Relaxed point defects in Ga3AlP4 (P-43m)

Each is one defect in a periodic cell, named by the atoms that it adds and removes. Nearby atoms may have rearranged, and its site needn't be the most stable one. Unless it was free, the lattice is the bulk crystal's, which may come from another functional.

One interstitial Al atom (Al7Ga18P24, charge +3), relaxed in r2SCAN:
49
Lattice="-5.4598 -5.4598 5.4598 -5.4598 5.4598 5.4598 -5.4598 0 -10.9197" pbc="T T T"
P -6.796 1.339 -6.836
Ga -8.173 -2.567 -5.452
Al -10.912 0.019 -5.464
Al -5.434 0.021 -5.429
Ga -8.172 2.61 -5.449
P -9.548 -4.088 -4.091
P -6.779 -1.34 -4.063
P -9.547 1.337 -4.06
Ga -10.837 2.812 -2.788
Ga -10.971 -2.646 -2.652
Ga -8.138 0.014 -2.708
Ga -2.734 0.001 -2.718
Ga -5.353 2.672 -2.641
P -9.492 -1.373 -1.368
P -4.083 -1.346 -1.352
P -6.781 -4.058 -1.338
P -15.003 -1.342 -1.341
P -12.26 1.369 -1.345
P -6.808 1.385 -1.347
P -9.549 4.085 -1.317
Ga -8.146 -2.718 0.032
Al -13.638 0.015 0.015
Al -10.755 0.018 0.014
Al -5.444 0.006 0.012
Al -0.134 0.017 0.009
Ga -8.15 2.736 0.026
P -9.526 -4.075 1.364
P -1.395 -1.374 1.393
P -12.261 -1.341 1.365
P -6.802 -1.347 1.378
P -9.503 1.396 1.402
P -4.08 1.384 1.372
P -6.815 4.13 1.375
Ga -5.461 -2.719 2.733
Ga -8.153 0.004 2.739
Ga -2.745 0.017 2.731
Ga -10.881 2.744 2.748
Ga -5.539 2.67 2.663
Ga -13.628 0.02 2.887
P -6.842 -4.067 4.078
P -9.527 -1.332 4.108
P -4.108 -1.337 4.083
P -6.819 1.382 4.122
Ga -8.197 2.741 5.45
Ga -8.195 -2.728 5.456
Al -10.903 0.006 5.47
P -6.802 -1.374 6.8
P -9.563 1.4 6.818
Ga -8.18 0.019 8.058

P in place of one Ga atom (Al6Ga17P25, charge +2), relaxed in r2SCAN:
48
Lattice="-5.4598 -5.4598 5.4598 -5.4598 5.4598 5.4598 -5.4598 0 -10.9197" pbc="T T T"
P -6.754 1.453 -6.895
P -9.573 4.118 -6.794
Ga -8.183 -2.665 -5.473
Al -10.874 0.001 -5.468
Al -5.402 0.018 -5.467
Ga -8.195 2.794 -5.446
P -6.805 -1.34 -4.123
P -9.543 1.373 -4.109
P -9.61 -4.018 -4.026
P -12.224 -1.422 -4.024
Ga -8.178 0.005 -2.781
P -10.918 -2.719 -2.736
Ga -13.663 0.007 -2.677
Ga -2.73 -0.018 -2.732
Ga -10.919 2.742 -2.728
Ga -5.465 2.724 -2.708
P -9.62 -1.428 -1.432
P -4.087 -1.375 -1.366
P -6.844 1.341 -1.366
P -9.549 4.083 -1.358
P -12.296 1.372 -1.348
Ga -8.176 -2.781 0.005
Al -10.959 0.004 0.012
Al -5.467 -0.017 -0.013
Al -0.056 0.019 0.009
Ga -8.183 2.712 0.007
P -6.833 -1.372 1.346
P -9.554 -4.086 1.378
P -12.299 -1.342 1.388
P -9.542 1.336 1.35
P -4.116 1.369 1.366
P -6.829 4.083 1.367
Ga -5.449 -2.736 2.709
Ga -8.187 -0.022 2.73
Ga -2.722 0.013 2.661
Ga -10.897 2.728 2.708
Ga -13.644 0.008 2.799
Ga -5.479 2.726 2.751
P -6.823 -4.089 4.079
P -9.538 -1.373 4.116
P -4.071 -1.337 4.069
P -6.83 1.332 4.113
P -12.258 1.371 4.096
Ga -8.198 -2.784 5.455
Al -10.909 -0.018 5.473
Ga -8.193 2.711 5.45
P -9.534 1.343 6.824
P -6.825 4.081 6.818

P in place of one Ga atom (Al6Ga17P25, charge +1, atomic moments summing to 0.5 μB), loosely relaxed in r2SCAN:
48
Lattice="-5.4598 -5.4598 5.4598 -5.4598 5.4598 5.4598 -5.4598 0 -10.9197" pbc="T T T"
P -6.797 1.394 -6.857
Ga -8.188 -2.687 -5.465
Al -10.901 0.003 -5.462
Al -5.427 0.01 -5.464
Ga -8.188 2.776 -5.455
P -9.572 -4.077 -4.07
P -12.273 -1.38 -4.073
P -6.812 -1.349 -4.107
P -9.544 1.37 -4.108
P -4.092 1.366 -4.089
Ga -8.18 0.008 -2.757
P -10.918 -2.725 -2.729
Ga -13.658 0.011 -2.701
Ga -2.727 -0.012 -2.73
Ga -10.918 2.735 -2.731
Ga -5.459 2.722 -2.722
P -6.819 -4.091 -1.365
P -9.567 -1.377 -1.377
P -4.086 -1.374 -1.363
P -12.289 1.37 -1.351
P -6.827 1.351 -1.362
P -9.553 4.087 -1.36
Ga -8.181 -2.753 0.009
Al -10.934 0.007 0.009
Al -5.456 -0.009 -0.007
Al -0.027 0.007 0.002
Ga -8.186 2.715 0
P -12.282 -1.353 1.375
P -6.821 -1.363 1.357
P -9.544 1.352 1.361
P -4.097 1.368 1.362
P -6.829 4.082 1.365
Ga -5.455 -2.735 2.721
Ga -8.189 -0.016 2.731
Ga -2.729 -0.002 2.69
Ga -10.908 2.727 2.723
Ga -5.466 2.723 2.737
Ga -13.645 -0.005 2.767
P -6.821 -4.093 4.089
P -9.556 -1.364 4.104
P -4.091 -1.35 4.085
P -6.831 1.349 4.104
Ga -8.195 -2.753 5.45
Al -10.922 -0.008 5.468
Ga -8.19 2.715 5.459
P -9.549 1.354 6.823
P -6.822 4.087 6.819
P -9.563 -1.352 9.564

P in place of one Al atom (Al5Ga18P25, charge +2), relaxed in r2SCAN:
48
Lattice="-5.4598 -5.4598 5.4598 -5.4598 5.4598 5.4598 -5.4598 0 -10.9197" pbc="T T T"
Ga -8.193 0.069 -8.179
P -6.841 1.393 -6.802
Ga -8.186 -2.726 -5.51
Al -5.468 -0.003 -5.439
Ga -8.194 2.747 -5.4
P -9.621 -4.153 -4.159
P -6.847 -1.388 -4.098
P -9.548 1.36 -4.089
P -4.084 1.361 -4.073
Ga -10.966 -2.722 -2.721
Ga -2.743 -0.051 -2.735
Ga -8.185 -0.017 -2.722
Ga -10.861 2.745 -2.737
Ga -5.454 2.714 -2.717
P -9.55 -1.393 -1.38
P -4.121 -1.36 -1.366
P -12.272 1.391 -1.394
P -6.834 1.357 -1.363
P -9.555 4.105 -1.357
P -15.08 -1.278 -1.298
Ga -8.191 -2.752 -0.003
Al -10.907 0 -0.021
Al -5.479 -0.001 0.022
Ga -8.19 2.717 0
P -1.3 -1.281 1.299
P -12.267 -1.361 1.365
P -6.835 -1.396 1.38
P -9.549 1.357 1.36
P -4.113 1.392 1.393
P -6.822 4.106 1.353
Ga -5.414 -2.72 2.717
Ga -13.639 -0.046 2.732
Ga -8.197 -0.016 2.721
Ga -10.927 2.714 2.712
Ga -5.518 2.749 2.737
P -9.534 -1.39 4.094
P -4.082 -1.352 4.08
P -12.292 1.361 4.073
P -6.83 1.359 4.087
P -6.768 -4.145 4.151
Al -10.908 -0.002 5.437
Ga -8.186 2.749 5.391
P -5.472 -5.441 5.459
Ga -8.199 -2.725 5.511
Al -5.459 0.019 5.459
P -6.836 -1.353 6.837
P -9.534 1.396 6.8
Ga -8.187 0.065 8.177

Ga in place of one P atom (Al12Ga37P47, charge -2), relaxed in r2SCAN:
96
Lattice="5.4598 10.9197 5.4598 5.4598 5.4598 -10.9197 -5.4598 10.9197 -5.4598" pbc="T T T"
Ga 2.7 16.418 -13.676
Ga 0.005 13.683 -13.64
P 1.389 15.01 -12.261
P 4.096 23.208 -12.281
Ga 2.766 8.198 -10.909
Al 0.011 10.927 -10.919
Al 5.459 10.893 -10.919
Ga 2.727 13.644 -10.917
Al -0.003 16.382 -10.941
Ga 2.731 19.121 -10.942
P 1.369 12.294 -9.564
P -1.358 15.027 -9.555
P 4.098 15.023 -9.557
P 1.366 17.752 -9.566
P 4.092 20.487 -9.556
P 4.08 9.584 -9.521
Ga 2.757 5.476 -8.177
Ga 0.006 8.197 -8.187
Ga 5.487 8.176 -8.196
Ga -2.719 10.936 -8.163
Ga 2.715 10.933 -8.196
Ga 0.009 13.646 -8.21
Ga 5.463 13.652 -8.191
Ga 2.732 16.39 -8.193
Ga 8.184 16.403 -8.193
Ga 5.466 19.122 -8.193
Ga 2.731 21.851 -8.186
P 4.076 6.858 -6.79
P 1.365 9.567 -6.819
P 6.809 9.597 -6.794
P -1.33 12.316 -6.843
P 4.094 12.292 -6.82
P 1.369 15.018 -6.836
P 6.825 15.02 -6.823
P 4.108 17.752 -6.824
P 1.367 20.483 -6.822
P 6.833 20.476 -6.821
P 4.1 23.211 -6.822
Ga 2.732 2.737 -5.453
Ga -2.722 8.223 -5.454
Al -0.023 10.92 -5.461
Ga 2.727 13.653 -5.456
Al 0.017 16.387 -5.463
Al 5.473 16.388 -5.451
Ga 2.746 19.122 -5.458
Al -0.001 5.468 -5.448
Ga 2.708 8.186 -5.449
Al 5.455 10.927 -5.441
Ga -2.739 13.634 -5.435
Ga 8.174 13.635 -5.443
P 1.356 6.834 -4.09
P -1.345 9.55 -4.068
P 4.082 9.559 -4.089
Ga -4.122 12.284 -4.121
P 1.35 12.295 -4.095
P 6.799 12.287 -4.075
P 4.098 15.023 -4.092
P 9.523 14.995 -4.107
P -1.337 15.056 -4.111
P 1.383 17.748 -4.121
P 6.836 17.755 -4.093
P 4.101 20.491 -4.094
Ga 0.011 2.739 -2.694
Ga -2.727 5.472 -2.726
Ga 2.724 5.473 -2.745
Ga 0.002 8.185 -2.732
Ga 5.463 8.193 -2.733
Ga 2.723 10.932 -2.728
Ga -0.026 13.662 -2.726
Ga 5.461 13.663 -2.712
Ga -2.726 16.367 -2.725
Ga 2.732 16.391 -2.729
Ga 0.013 19.094 -2.745
P 1.397 4.127 -1.38
P -1.354 6.826 -1.355
P 4.1 6.833 -1.365
P 1.363 9.564 -1.362
P 4.093 12.293 -1.352
P 1.364 15.027 -1.368
P 6.824 15.031 -1.357
P 4.097 17.752 -1.36
P 1.353 20.454 -1.399
P -1.347 12.28 -1.345
Ga 2.728 8.193 0.003
Al 0 10.94 0.001
Al 5.465 10.928 0.012
Ga 2.725 13.663 0.008
Al 0.007 16.393 0.007
Al -0.008 21.816 -0.01
P 1.361 6.819 1.361
P 4.095 9.561 1.366
P 1.358 12.292 1.358
P 6.825 12.293 1.374
P 4.099 15.016 1.375
P 1.367 17.765 1.368
P 4.083 12.268 4.082
